Relaxed point defects in TiGeTe4 (Cmc21)

Each is one defect in a periodic cell, named by the atoms that it adds and removes. Nearby atoms may have rearranged, and its site needn't be the most stable one. Unless it was free, the lattice is the bulk crystal's, which may come from another functional.

One Ti vacancy (Ge8Te32Ti7, charge -2, atomic moments summing to 1.4 μB), relaxed in r2SCAN+rVV10:
47
Lattice="5.859 8.0029 0 3.906 0 10.8593 9.7649 -8.0029 0" pbc="T T T"
Ti 5.874 -2.519 0.032
Ti 13.69 -2.469 0.041
Ti 7.846 5.54 0.048
Te 7.798 -0.525 0.361
Te 11.765 -0.453 0.406
Te 3.944 -0.387 0.404
Te 5.88 7.646 0.4
Te 5.935 3.626 0.814
Te 9.758 3.589 0.825
Te 7.692 -4.563 0.883
Te 11.967 -4.558 0.894
Te 5.847 -1.942 2.981
Te 13.669 -1.936 2.97
Te 9.746 -1.836 3.036
Te 7.807 6.071 2.991
Te 9.717 -6.337 3.418
Ge 7.835 -3.695 3.371
Ge 11.658 -3.672 3.385
Te 7.805 1.63 3.421
Te 3.79 1.676 3.405
Te 11.759 1.685 3.429
Ge 5.837 4.284 3.439
Ge 9.759 4.28 3.44
Ti 11.7 -5.513 5.425
Ti 5.834 2.476 5.436
Ti 13.65 2.463 5.435
Ti 9.748 2.476 5.459
Te 3.935 0.408 5.831
Te 11.65 0.394 5.844
Te 15.639 0.398 5.839
Te 7.766 0.446 5.867
Te 13.655 -3.62 6.226
Te 9.73 -3.624 6.278
Te 7.802 4.394 6.259
Te 11.717 4.381 6.259
Te 11.756 -6.015 8.362
Te 13.643 1.915 8.386
Te 5.797 2.018 8.384
Te 9.74 1.966 8.405
Te 11.671 -1.686 8.8
Te 15.715 -1.635 8.847
Ge 9.778 -4.338 8.874
Te 7.845 -1.671 8.88
Ge 7.766 3.716 8.885
Ge 11.724 3.698 8.882
Te 9.826 6.346 8.889
Ge 13.628 -4.028 8.973

One Ti vacancy (Ge8Te32Ti7, charge -4), loosely relaxed in r2SCAN+rVV10:
47
Lattice="5.859 8.0029 0 3.906 0 10.8593 9.7649 -8.0029 0" pbc="T T T"
Ti 5.9 -2.515 0.023
Ti 13.697 -2.433 0.007
Ti 7.868 5.536 0.021
Te 7.828 -0.588 0.307
Te 11.728 -0.589 0.35
Te 3.931 -0.419 0.426
Te 5.898 7.601 0.397
Te 9.745 3.61 0.839
Te 5.936 3.661 0.81
Te 11.974 -4.553 0.948
Te 7.727 -4.521 0.907
Te 5.855 -1.922 2.995
Te 13.659 -1.877 2.99
Te 7.806 6.07 2.995
Te 9.742 -1.822 3.25
Te 3.747 1.724 3.341
Te 9.725 -6.31 3.417
Ge 7.849 -3.666 3.427
Te 7.789 1.648 3.397
Te 11.783 1.726 3.384
Ge 5.811 4.316 3.43
Ge 9.769 4.29 3.448
Ge 11.651 -3.619 3.454
Ti 11.709 -5.546 5.425
Ti 13.66 2.438 5.439
Ti 5.808 2.494 5.419
Ti 9.754 2.476 5.449
Te 3.955 0.406 5.813
Te 11.638 0.387 5.812
Te 15.66 0.356 5.842
Te 7.734 0.486 5.87
Te 13.645 -3.621 6.216
Te 7.809 4.39 6.247
Te 9.728 -3.71 6.349
Te 11.716 4.362 6.275
Te 11.766 -6.035 8.396
Te 13.628 1.855 8.401
Te 5.821 2.023 8.388
Te 9.731 1.966 8.403
Te 11.624 -1.692 8.692
Te 15.74 -1.599 8.675
Ge 9.774 -4.404 8.927
Te 7.855 -1.692 8.89
Ge 7.754 3.746 8.88
Ge 11.734 3.671 8.896
Te 9.852 6.335 8.861
Ge 13.579 -3.945 8.991

One Ti vacancy (Ge8Te32Ti7, charge -1, atomic moments summing to 0.7 μB), loosely relaxed in r2SCAN+rVV10:
47
Lattice="5.859 8.0029 0 3.906 0 10.8593 9.7649 -8.0029 0" pbc="T T T"
Ti 5.843 -2.496 0.016
Ti 13.696 -2.48 0.062
Ti 7.831 5.552 0.052
Te 7.78 -0.528 0.337
Te 3.919 -0.384 0.421
Te 5.875 7.654 0.404
Te 11.771 -0.462 0.525
Te 7.701 -4.58 0.814
Te 5.955 3.604 0.83
Te 9.771 3.575 0.826
Te 12.037 -4.602 0.901
Te 9.799 -1.844 2.854
Te 13.71 -1.954 2.983
Te 5.861 -1.946 2.959
Te 7.817 6.074 2.992
Ge 7.837 -3.717 3.299
Te 9.721 -6.363 3.429
Ge 11.686 -3.676 3.364
Te 7.812 1.62 3.441
Te 3.806 1.662 3.42
Ge 9.762 4.279 3.437
Te 11.75 1.692 3.461
Ge 5.87 4.264 3.45
Ti 11.696 -5.498 5.416
Ti 13.647 2.47 5.435
Ti 5.841 2.476 5.455
Ti 9.747 2.484 5.468
Te 3.942 0.412 5.846
Te 7.784 0.447 5.889
Te 11.657 0.398 5.867
Te 15.642 0.425 5.865
Te 9.731 -3.584 6.224
Te 13.662 -3.605 6.221
Te 7.804 4.41 6.271
Te 11.728 4.393 6.254
Te 11.725 -5.996 8.333
Te 13.636 1.929 8.378
Te 5.776 2.032 8.4
Te 9.737 1.969 8.415
Ge 9.744 -4.296 8.831
Te 11.675 -1.7 8.784
Ge 13.583 -4.041 8.936
Te 7.828 -1.649 8.887
Ge 7.766 3.714 8.89
Ge 11.712 3.713 8.88
Te 9.795 6.351 8.894
Te 15.624 -1.703 9.007

One Ti vacancy (Ge8Te32Ti7, charge -3, atomic moments summing to 0.7 μB), loosely relaxed in r2SCAN+rVV10:
47
Lattice="5.859 8.0029 0 3.906 0 10.8593 9.7649 -8.0029 0" pbc="T T T"
Ti 5.877 -2.492 0.016
Ti 13.698 -2.473 0.043
Ti 7.851 5.551 0.036
Te 7.801 -0.551 0.278
Te 3.909 -0.4 0.435
Te 5.851 7.635 0.389
Te 11.713 -0.579 0.451
Te 5.958 3.649 0.814
Te 9.753 3.607 0.828
Te 11.988 -4.586 0.939
Te 7.721 -4.53 0.853
Te 5.867 -1.924 2.976
Te 13.693 -1.914 3.013
Te 7.811 6.072 2.998
Te 9.794 -1.848 3.136
Te 9.724 -6.334 3.42
Ge 7.848 -3.685 3.363
Ge 11.68 -3.651 3.438
Te 7.803 1.635 3.411
Te 3.772 1.696 3.367
Te 11.773 1.729 3.398
Ge 5.843 4.29 3.443
Ge 9.772 4.294 3.441
Ti 11.708 -5.536 5.42
Ti 5.823 2.482 5.438
Ti 9.751 2.477 5.448
Ti 13.654 2.456 5.432
Te 3.956 0.404 5.831
Te 11.648 0.393 5.82
Te 15.645 0.385 5.844
Te 7.754 0.469 5.876
Te 13.659 -3.621 6.219
Te 9.734 -3.663 6.291
Te 7.813 4.39 6.264
Te 11.717 4.375 6.261
Te 11.736 -6.019 8.368
Te 13.635 1.884 8.391
Te 5.806 2.021 8.399
Te 9.736 1.974 8.399
Te 11.634 -1.685 8.679
Te 15.722 -1.633 8.82
Ge 9.751 -4.351 8.885
Te 7.841 -1.662 8.894
Ge 7.756 3.724 8.896
Ge 11.728 3.694 8.887
Te 9.828 6.333 8.879
Ge 13.556 -3.987 8.992

One Ge vacancy (Ge7Te32Ti8, charge +2), relaxed in r2SCAN+rVV10:
47
Lattice="5.859 8.0029 0 3.906 0 10.8593 9.7649 -8.0029 0" pbc="T T T"
Ti 13.671 -2.459 0.013
Ti 7.844 5.562 0.033
Ti 9.779 -2.418 0.058
Ti 5.895 -2.271 0.254
Te 11.746 -0.352 0.4
Te 3.883 -0.269 0.421
Te 5.859 7.649 0.381
Te 7.894 -0.248 0.485
Te 11.725 -4.391 0.79
Te 7.786 -4.327 0.77
Te 5.921 3.625 0.807
Te 9.884 3.68 0.795
Te 13.638 -1.98 2.942
Te 7.801 6.052 2.982
Te 9.755 -2 3.077
Te 5.87 -1.906 3.1
Te 9.723 -6.404 3.348
Ge 7.777 -3.758 3.423
Ge 11.704 -3.769 3.419
Te 11.615 1.54 3.42
Te 3.923 1.595 3.409
Ge 5.843 4.29 3.422
Ge 9.769 4.301 3.435
Te 7.778 1.627 3.494
Ti 13.593 2.315 5.348
Ti 11.741 -5.652 5.364
Ti 5.821 2.458 5.445
Ti 9.757 2.44 5.456
Te 15.619 0.226 5.679
Te 3.918 0.364 5.841
Te 11.664 0.319 5.852
Te 7.788 0.364 5.897
Te 13.575 -3.603 6.194
Te 11.777 4.36 6.222
Te 7.805 4.378 6.254
Te 9.698 -4.035 6.646
Te 11.563 -5.944 8.214
Te 13.889 2.102 8.177
Te 5.765 1.972 8.337
Te 9.81 1.957 8.362
Ge 13.577 -4.197 8.824
Ge 11.804 3.775 8.846
Te 15.646 -1.629 8.86
Ge 7.814 3.745 8.86
Te 9.832 6.318 8.865
Te 7.973 -1.708 8.97
Te 11.696 -1.622 8.992

One Ge vacancy (Ge7Te32Ti8, charge -2), loosely relaxed in r2SCAN+rVV10:
47
Lattice="5.859 8.0029 0 3.906 0 10.8593 9.7649 -8.0029 0" pbc="T T T"
Ti 7.847 5.488 0.033
Ti 5.883 -2.363 0.238
Te 7.904 -0.358 0.338
Te 3.869 -0.362 0.356
Te 11.754 -0.423 0.376
Te 5.877 7.592 0.377
Te 7.771 -4.378 0.777
Te 11.738 -4.365 0.784
Te 5.895 3.6 0.848
Te 9.874 3.613 0.823
Te 9.747 -1.899 2.952
Te 13.663 -1.911 2.973
Te 7.824 6.063 3.003
Te 5.85 -1.865 3.096
Te 9.729 -6.324 3.328
Ge 7.809 -3.671 3.427
Ge 11.692 -3.673 3.385
Te 11.646 1.632 3.437
Te 3.951 1.687 3.4
Ge 9.797 4.295 3.446
Te 7.786 1.658 3.476
Ge 5.828 4.298 3.45
Ti 11.673 -5.487 5.335
Ti 13.688 2.489 5.388
Ti 5.783 2.477 5.462
Ti 9.802 2.452 5.48
Te 15.622 0.384 5.706
Te 7.815 0.351 5.846
Te 3.697 0.601 6.066
Te 11.893 0.55 6.064
Te 9.738 -3.647 6.219
Te 13.653 -3.577 6.241
Te 7.806 4.344 6.257
Te 11.708 4.376 6.311
Te 11.725 -6.147 8.257
Te 13.638 1.802 8.284
Te 9.725 1.929 8.433
Te 5.847 1.971 8.398
Ge 13.597 -4.335 8.829
Te 15.624 -1.659 8.818
Te 7.969 -1.855 8.924
Te 11.545 -1.874 8.933
Ge 11.784 3.596 8.895
Ge 7.809 3.709 8.88
Te 9.88 6.236 8.886
Ti 13.653 -2.479 10.819
Ti 17.615 -2.468 10.855

One Ge vacancy (Ge7Te32Ti8, charge -1, atomic moments summing to 0.7 μB), loosely relaxed in r2SCAN+rVV10:
47
Lattice="5.859 8.0029 0 3.906 0 10.8593 9.7649 -8.0029 0" pbc="T T T"
Ti 13.7 -2.477 0
Ti 7.846 5.496 0.035
Ti 5.893 -2.351 0.237
Te 7.903 -0.342 0.35
Te 3.862 -0.358 0.354
Te 11.754 -0.418 0.377
Te 5.868 7.586 0.387
Te 7.774 -4.376 0.777
Te 11.736 -4.385 0.789
Te 5.897 3.589 0.85
Te 9.879 3.62 0.836
Te 9.747 -1.916 2.948
Te 13.657 -1.931 2.971
Te 7.814 6.062 3.002
Te 5.856 -1.865 3.098
Te 9.718 -6.322 3.357
Ge 7.809 -3.677 3.435
Ge 11.684 -3.688 3.399
Te 3.93 1.652 3.424
Ge 5.833 4.297 3.45
Te 11.649 1.594 3.456
Te 7.785 1.653 3.472
Ge 9.785 4.318 3.453
Ti 11.661 -5.487 5.38
Ti 13.681 2.496 5.428
Ti 5.802 2.469 5.461
Ti 9.77 2.459 5.472
Te 15.609 0.371 5.722
Te 7.8 0.354 5.847
Te 3.749 0.54 5.988
Te 11.805 0.473 5.956
Te 9.732 -3.627 6.213
Te 13.644 -3.584 6.242
Te 7.799 4.36 6.268
Te 11.706 4.382 6.296
Te 11.673 -6.121 8.256
Te 13.761 1.917 8.282
Te 5.833 1.947 8.381
Te 9.766 1.92 8.398
Ge 13.571 -4.327 8.835
Te 15.627 -1.672 8.827
Te 7.984 -1.846 8.928
Te 11.575 -1.828 8.93
Ge 11.831 3.638 8.891
Ge 7.817 3.705 8.878
Te 9.878 6.257 8.883
Ti 13.663 -2.483 10.831

One Ge vacancy (Ge7Te32Ti8, charge -3, atomic moments summing to 0.8 μB), relaxed in r2SCAN+rVV10:
47
Lattice="5.859 8.0029 0 3.906 0 10.8593 9.7649 -8.0029 0" pbc="T T T"
Ti 13.713 -2.473 0.017
Ti 7.871 5.476 0.053
Ti 5.869 -2.392 0.227
Te 7.893 -0.351 0.288
Te 3.865 -0.348 0.332
Te 11.752 -0.395 0.37
Te 5.875 7.621 0.366
Te 7.796 -4.398 0.78
Te 11.738 -4.353 0.781
Te 5.89 3.608 0.849
Te 9.848 3.582 0.83
Te 9.74 -1.897 2.952
Te 13.667 -1.915 2.987
Te 7.832 6.062 3.012
Te 5.851 -1.868 3.091
Te 9.737 -6.329 3.331
Ge 7.81 -3.68 3.419
Ge 11.685 -3.67 3.388
Te 11.653 1.622 3.435
Te 3.952 1.685 3.403
Ge 9.799 4.289 3.443
Te 7.787 1.653 3.475
Ge 5.832 4.295 3.454
Ti 11.676 -5.49 5.341
Ti 13.695 2.48 5.384
Ti 9.805 2.446 5.476
Ti 5.789 2.471 5.465
Te 15.621 0.386 5.718
Te 7.808 0.349 5.853
Te 11.888 0.547 6.065
Te 3.698 0.594 6.071
Te 9.739 -3.659 6.218
Te 13.655 -3.578 6.235
Te 7.807 4.343 6.258
Te 11.71 4.368 6.308
Te 11.727 -6.142 8.262
Te 13.642 1.806 8.287
Te 9.726 1.94 8.427
Te 5.85 1.979 8.399
Ge 13.595 -4.323 8.831
Te 15.622 -1.636 8.827
Te 11.518 -1.883 8.906
Te 7.961 -1.84 8.911
Ge 11.789 3.603 8.9
Ge 7.809 3.721 8.886
Te 9.895 6.252 8.899
Ti 13.635 -2.484 10.831

One Te vacancy (Ge8Te31Ti8, charge +2), loosely relaxed in r2SCAN+rVV10:
47
Lattice="5.859 8.0029 0 3.906 0 10.8593 9.7649 -8.0029 0" pbc="T T T"
Ti 13.716 -2.452 0.023
Ti 5.855 -2.449 0.034
Ti 7.83 5.576 0.021
Te 3.935 -0.363 0.398
Te 5.868 7.637 0.408
Te 7.874 -0.452 0.478
Te 11.673 -0.445 0.469
Te 11.689 -4.338 0.797
Te 5.897 3.633 0.835
Te 9.815 3.629 0.846
Te 7.939 -4.323 0.868
Te 13.628 -1.968 2.986
Te 5.887 -1.94 3.007
Te 7.811 6.128 2.967
Te 3.912 1.704 3.347
Ge 11.936 -3.938 3.416
Te 7.799 1.642 3.433
Te 11.63 1.692 3.383
Ge 5.902 4.323 3.445
Te 9.7 -6.411 3.495
Ge 7.543 -3.91 3.482
Ge 9.707 4.319 3.456
Ti 5.887 2.487 5.433
Ti 11.609 -5.556 5.498
Ti 13.683 2.439 5.511
Ti 9.728 2.486 5.459
Te 7.835 0.386 5.835
Te 11.746 0.41 5.791
Te 3.906 0.453 5.77
Te 15.633 0.313 5.874
Te 9.759 -3.586 6.236
Te 13.654 -3.632 6.215
Te 7.815 4.403 6.275
Te 11.727 4.363 6.273
Te 11.689 -6.06 8.415
Te 9.76 1.948 8.393
Te 13.674 1.946 8.433
Te 5.857 1.952 8.374
Ge 13.659 -4.324 8.788
Ge 9.759 -4.262 8.871
Te 7.839 -1.654 8.874
Te 11.728 -1.587 8.85
Te 15.707 -1.621 8.873
Ge 7.83 3.708 8.896
Ge 11.727 3.701 8.903
Te 9.812 6.366 8.868
Ti 13.671 -2.477 10.69

One Te vacancy (Ge8Te31Ti8, charge -2), relaxed in r2SCAN+rVV10:
47
Lattice="5.859 8.0029 0 3.906 0 10.8593 9.7649 -8.0029 0" pbc="T T T"
Ti 5.942 -2.475 0.041
Ti 13.617 -2.468 0.028
Ti 7.858 5.541 0.038
Te 5.808 7.605 0.435
Te 3.965 -0.382 0.462
Te 7.915 -0.442 0.51
Te 11.622 -0.479 0.589
Te 7.952 -4.354 0.793
Te 11.633 -4.36 0.771
Te 5.872 3.646 0.825
Te 9.834 3.64 0.863
Te 6.085 -1.976 3.008
Te 13.441 -1.984 2.991
Te 7.81 6.079 2.978
Te 9.699 -6.389 3.419
Ge 11.225 -3.756 3.403
Ge 8.269 -3.716 3.43
Te 3.8 1.715 3.414
Te 7.797 1.713 3.449
Ge 5.777 4.323 3.437
Te 11.735 1.744 3.483
Ge 9.835 4.335 3.482
Ti 11.645 -5.632 5.425
Ti 5.843 2.461 5.405
Ti 13.709 2.381 5.47
Ti 9.762 2.471 5.462
Te 3.953 0.332 5.75
Te 11.698 0.329 5.817
Te 15.616 0.25 5.892
Te 7.831 0.411 5.864
Te 13.607 -3.654 6.145
Te 9.755 -3.642 6.26
Te 7.797 4.398 6.254
Te 11.767 4.355 6.273
Te 11.721 -6.08 8.372
Te 13.69 1.93 8.433
Te 5.841 1.968 8.35
Te 9.741 1.989 8.413
Ge 13.657 -4.277 8.736
Te 11.696 -1.545 8.849
Ge 9.794 -4.308 8.896
Te 7.86 -1.644 8.911
Te 15.712 -1.499 8.87
Ge 7.78 3.746 8.866
Ge 11.75 3.711 8.894
Te 9.842 6.355 8.883
Ti 13.687 -2.469 10.655

One Te vacancy (Ge8Te31Ti8, charge -4), relaxed in r2SCAN+rVV10:
47
Lattice="5.859 8.0029 0 3.906 0 10.8593 9.7649 -8.0029 0" pbc="T T T"
Ti 6.006 -2.528 0.044
Ti 13.626 -2.426 0.029
Ti 7.668 5.453 0.061
Te 7.733 -0.332 0.348
Te 11.667 -0.364 0.466
Te 5.877 7.602 0.485
Te 7.893 -4.421 0.752
Te 11.741 -4.394 0.808
Te 5.81 3.528 0.814
Te 9.794 3.603 0.813
Te 5.799 -1.885 2.881
Te 9.777 -1.896 2.923
Te 7.844 6.111 2.913
Te 13.66 -1.875 2.979
Te 9.783 -6.118 3.332
Ge 7.796 -3.75 3.348
Te 11.782 1.895 3.302
Ge 11.643 -3.731 3.429
Te 7.811 1.597 3.429
Te 3.884 1.655 3.41
Ge 9.811 4.28 3.413
Ge 5.845 4.359 3.393
Ti 11.606 -5.615 5.42
Ti 13.663 2.333 5.393
Ti 9.882 2.41 5.396
Ti 5.852 2.467 5.42
Te 3.898 0.355 5.79
Te 7.818 0.373 5.845
Te 11.678 0.392 6.035
Te 15.576 0.383 6.078
Te 13.649 -3.673 6.227
Te 9.731 -3.626 6.231
Te 7.826 4.326 6.231
Te 11.755 4.375 6.25
Te 9.792 1.928 8.35
Te 11.684 -6.058 8.37
Te 5.855 1.924 8.379
Te 13.683 1.918 8.368
Ge 9.738 -4.264 8.85
Ge 13.674 -4.313 8.869
Te 15.709 -1.769 8.883
Te 11.787 -1.724 8.873
Ge 7.824 3.703 8.867
Ge 11.755 3.732 8.858
Te 9.799 6.291 8.887
Te 7.807 -1.395 9.512
Ti 13.744 -2.445 10.856

One Te vacancy (Ge8Te31Ti8, charge +1, atomic moments summing to 0.7 μB), relaxed in r2SCAN+rVV10:
47
Lattice="5.859 8.0029 0 3.906 0 10.8593 9.7649 -8.0029 0" pbc="T T T"
Ti 5.872 -2.45 0.026
Ti 13.718 -2.445 0.015
Ti 7.835 5.569 0.019
Te 3.949 -0.361 0.399
Te 5.869 7.642 0.399
Te 7.898 -0.468 0.53
Te 11.667 -0.451 0.501
Te 7.913 -4.36 0.835
Te 11.716 -4.36 0.785
Te 5.899 3.635 0.825
Te 9.815 3.632 0.833
Te 13.625 -1.957 2.98
Te 5.894 -1.944 3.003
Te 7.814 6.113 2.964
Ge 7.594 -3.898 3.434
Ge 11.861 -3.874 3.382
Te 7.791 1.643 3.441
Te 3.856 1.73 3.394
Te 11.667 1.698 3.422
Ge 5.884 4.315 3.442
Te 9.706 -6.426 3.478
Ge 9.721 4.305 3.45
Ti 5.859 2.477 5.436
Ti 11.641 -5.566 5.472
Ti 13.673 2.424 5.495
Ti 9.739 2.467 5.458
Te 3.916 0.422 5.82
Te 7.824 0.384 5.843
Te 11.734 0.377 5.835
Te 15.631 0.31 5.865
Te 9.752 -3.604 6.216
Te 13.644 -3.625 6.214
Te 7.817 4.388 6.264
Te 11.731 4.359 6.265
Te 11.697 -6.055 8.394
Te 13.68 1.947 8.427
Te 5.845 1.978 8.376
Te 9.757 1.953 8.397
Ge 13.647 -4.29 8.8
Ge 9.767 -4.255 8.853
Te 7.834 -1.646 8.871
Te 11.718 -1.553 8.871
Te 15.714 -1.606 8.882
Ge 7.827 3.72 8.891
Ge 11.729 3.701 8.896
Te 9.823 6.37 8.859
Ti 13.679 -2.467 10.736

One Te vacancy (Ge8Te31Ti8, charge -1, atomic moments summing to 0.8 μB), relaxed in r2SCAN+rVV10:
47
Lattice="5.859 8.0029 0 3.906 0 10.8593 9.7649 -8.0029 0" pbc="T T T"
Ti 13.633 -2.485 0.042
Ti 7.849 5.536 0.044
Ti 5.942 -2.487 0.056
Te 5.829 7.596 0.428
Te 3.967 -0.388 0.45
Te 7.908 -0.436 0.489
Te 11.651 -0.439 0.495
Te 7.934 -4.394 0.83
Te 11.67 -4.394 0.808
Te 5.877 3.632 0.828
Te 9.829 3.633 0.857
Te 6.059 -1.962 3.009
Te 13.462 -1.963 2.998
Te 7.808 6.074 2.976
Te 9.693 -6.463 3.441
Ge 8.209 -3.657 3.438
Ge 11.292 -3.672 3.4
Te 3.793 1.733 3.42
Te 7.803 1.683 3.437
Ge 5.776 4.316 3.436
Te 11.743 1.744 3.478
Ge 9.828 4.326 3.473
Ti 11.649 -5.584 5.405
Ti 5.832 2.469 5.411
Ti 13.692 2.425 5.455
Ti 9.771 2.484 5.461
Te 3.935 0.361 5.765
Te 7.825 0.408 5.827
Te 11.696 0.354 5.811
Te 15.614 0.31 5.866
Te 13.619 -3.635 6.179
Te 9.757 -3.623 6.259
Te 7.799 4.39 6.26
Te 11.753 4.381 6.27
Te 11.713 -6.083 8.353
Te 13.682 1.941 8.415
Te 5.842 1.95 8.358
Te 9.754 1.971 8.408
Ge 13.654 -4.303 8.764
Ge 9.787 -4.306 8.893
Te 7.862 -1.652 8.911
Te 11.707 -1.579 8.869
Te 15.705 -1.581 8.873
Ge 7.796 3.719 8.875
Ge 11.74 3.716 8.886
Te 9.821 6.341 8.884
Ti 13.682 -2.512 10.702

One interstitial Ti atom (Ge8Te32Ti9, charge +2, atomic moments summing to 1.6 μB), loosely relaxed in r2SCAN+rVV10:
49
Lattice="5.859 8.0029 0 3.906 0 10.8593 9.7649 -8.0029 0" pbc="T T T"
Ti 9.788 -2.417 0.012
Ti 13.677 -2.398 0.049
Te 3.931 -0.367 0.41
Te 7.81 -0.366 0.401
Te 11.736 -0.327 0.392
Te 5.895 7.668 0.469
Te 9.815 3.58 0.642
Te 7.834 -4.345 0.808
Te 11.76 -4.347 0.821
Te 5.915 3.675 0.836
Te 5.849 -1.942 2.966
Te 9.753 -1.891 2.963
Te 13.649 -1.896 3.016
Te 7.841 6.038 2.988
Ge 9.736 3.911 3.204
Te 9.78 -6.369 3.418
Ge 7.848 -3.683 3.413
Ge 11.694 -3.655 3.446
Te 7.734 1.642 3.409
Te 11.745 1.646 3.42
Te 3.868 1.759 3.46
Ge 5.796 4.325 3.456
Ti 9.769 5.726 4.968
Ti 11.66 -5.502 5.445
Ti 5.839 2.479 5.439
Ti 13.709 2.461 5.387
Ti 9.739 2.415 5.481
Te 3.875 0.332 5.848
Te 7.8 0.392 5.832
Te 11.689 0.383 5.826
Te 15.615 0.377 5.821
Te 9.742 -3.575 6.212
Te 13.646 -3.654 6.261
Te 7.773 4.37 6.303
Te 11.751 4.354 6.275
Te 13.654 1.997 8.312
Te 11.694 -6.032 8.386
Te 5.856 1.996 8.375
Te 9.75 1.962 8.419
Ge 9.78 -4.251 8.805
Te 7.846 -1.584 8.839
Te 11.774 -1.598 8.841
Ge 13.66 -4.27 8.892
Te 15.653 -1.632 8.875
Ge 11.687 3.728 8.905
Te 9.789 6.423 8.913
Ge 7.818 3.727 8.965
Ti 9.787 -2.431 10.809
Ti 11.745 5.591 10.853

One interstitial Ti atom (Ge8Te32Ti9, charge +4), loosely relaxed in r2SCAN+rVV10:
49
Lattice="5.859 8.0029 0 3.906 0 10.8593 9.7649 -8.0029 0" pbc="T T T"
Ti 5.885 -2.493 0.024
Ti 13.627 -2.433 0.026
Ti 9.855 -2.501 0.066
Ti 7.824 5.636 0.097
Te 3.918 -0.385 0.423
Te 11.736 -0.37 0.41
Te 7.842 -0.331 0.512
Te 5.884 7.612 0.46
Te 7.866 -4.373 0.82
Te 11.789 -4.43 0.829
Te 9.809 3.609 0.836
Te 5.892 3.639 0.86
Te 5.834 -1.983 2.94
Te 9.766 -1.959 3.008
Te 13.653 -1.961 2.974
Te 7.786 6.073 3.032
Ge 7.824 -3.733 3.432
Te 3.871 1.605 3.449
Te 11.697 1.603 3.432
Te 9.74 -6.405 3.468
Ge 11.702 -3.732 3.458
Te 7.767 1.602 3.496
Ge 9.703 4.302 3.504
Ge 5.816 4.331 3.598
Ti 9.774 2.426 5.427
Ti 13.648 2.44 5.422
Ti 11.713 -5.581 5.453
Ti 5.816 2.399 5.47
Te 3.897 0.306 5.821
Te 11.716 0.335 5.813
Te 7.831 0.325 5.872
Te 15.6 0.348 5.866
Te 11.719 4.437 6.096
Te 9.748 -3.67 6.284
Te 13.656 -3.661 6.26
Te 7.83 4.313 6.266
Te 11.721 -6.114 8.396
Te 5.86 1.891 8.387
Te 9.801 2.035 8.399
Te 13.598 2.023 8.4
Ge 11.692 4.205 8.668
Ge 9.837 -4.325 8.885
Ge 13.69 -4.347 8.899
Te 15.614 -1.676 8.873
Te 7.95 -1.633 8.852
Ge 7.736 3.716 8.894
Te 9.704 6.4 8.869
Te 11.789 -1.7 8.959
Ti 11.714 2.281 10.398

One interstitial Ti atom (Ge8Te32Ti9, charge -2), relaxed in r2SCAN+rVV10:
49
Lattice="5.859 8.0029 0 3.906 0 10.8593 9.7649 -8.0029 0" pbc="T T T"
Ti 9.748 -2.386 0.028
Ti 7.893 5.611 0.011
Ti 13.666 -2.387 0.053
Te 3.94 -0.3 0.369
Te 7.813 -0.314 0.403
Te 11.693 -0.332 0.457
Te 5.875 7.714 0.48
Te 9.816 3.665 0.597
Te 7.826 -4.341 0.809
Te 11.745 -4.324 0.803
Te 5.919 3.729 0.798
Te 5.867 -1.863 2.98
Te 9.717 -1.872 3.002
Te 13.621 -1.887 3.03
Te 7.838 6.114 2.977
Ge 9.658 3.846 3.162
Te 11.671 1.874 3.326
Te 3.954 1.954 3.326
Te 9.747 -6.394 3.404
Ge 7.775 -3.692 3.416
Ge 11.691 -3.663 3.437
Te 7.873 1.815 3.356
Ge 5.75 4.264 3.424
Ti 9.742 5.748 4.89
Ti 11.756 -5.581 5.4
Ti 5.879 2.343 5.394
Ti 13.609 2.403 5.37
Ti 9.765 2.245 5.451
Te 15.613 0.365 5.808
Te 3.864 0.188 5.935
Te 7.747 0.373 6.112
Te 11.723 0.376 6.074
Te 9.756 -3.666 6.175
Te 13.682 -3.707 6.243
Te 11.712 4.375 6.243
Te 7.793 4.353 6.259
Te 13.641 1.995 8.295
Te 11.721 -6.038 8.371
Te 9.762 1.923 8.388
Te 5.865 1.982 8.35
Ge 9.786 -4.267 8.808
Ge 13.684 -4.257 8.906
Te 7.866 -1.675 8.871
Te 11.774 -1.685 8.89
Te 15.675 -1.609 8.884
Ge 7.834 3.724 8.942
Ge 11.677 3.73 8.917
Te 9.813 6.378 8.981
Ti 9.815 -2.423 10.82

One interstitial Ti atom (Ge8Te32Ti9, charge -4), loosely relaxed in r2SCAN+rVV10:
49
Lattice="5.859 8.0029 0 3.906 0 10.8593 9.7649 -8.0029 0" pbc="T T T"
Ti 9.777 -2.392 0.017
Ti 7.858 5.633 0.02
Ti 13.679 -2.377 0.065
Te 3.913 -0.305 0.371
Te 7.797 -0.306 0.389
Te 11.69 -0.306 0.4
Te 15.592 -0.311 0.553
Te 9.799 3.682 0.595
Te 7.815 -4.32 0.782
Te 11.736 -4.313 0.793
Te 5.917 3.724 0.815
Te 9.723 -1.872 2.98
Te 13.624 -1.854 3.045
Te 5.87 -1.841 2.991
Te 7.824 6.146 3.011
Ge 9.649 3.87 3.161
Te 9.801 -6.107 3.272
Te 11.68 1.876 3.303
Te 3.951 1.958 3.308
Ge 7.817 -3.719 3.388
Ge 11.663 -3.699 3.428
Te 7.878 1.834 3.354
Ge 5.721 4.281 3.438
Ti 9.77 5.747 4.898
Ti 13.708 2.343 5.321
Ti 11.671 -5.663 5.378
Ti 9.767 2.247 5.446
Ti 5.879 2.35 5.391
Te 3.856 0.186 5.958
Te 15.571 0.4 6.035
Te 7.743 0.368 6.11
Te 11.732 0.382 6.077
Te 13.662 -3.748 6.24
Te 9.763 -3.645 6.193
Te 11.727 4.339 6.227
Te 7.807 4.342 6.261
Te 13.67 1.959 8.255
Te 11.708 -6.074 8.369
Te 9.77 1.93 8.382
Te 5.865 1.978 8.354
Ge 9.79 -4.282 8.812
Ge 13.669 -4.283 8.911
Te 7.869 -1.699 8.865
Te 11.781 -1.687 8.884
Te 15.683 -1.71 8.896
Ge 11.696 3.732 8.907
Ge 7.841 3.721 8.968
Te 9.835 6.324 8.989
Ti 9.807 -2.417 10.815
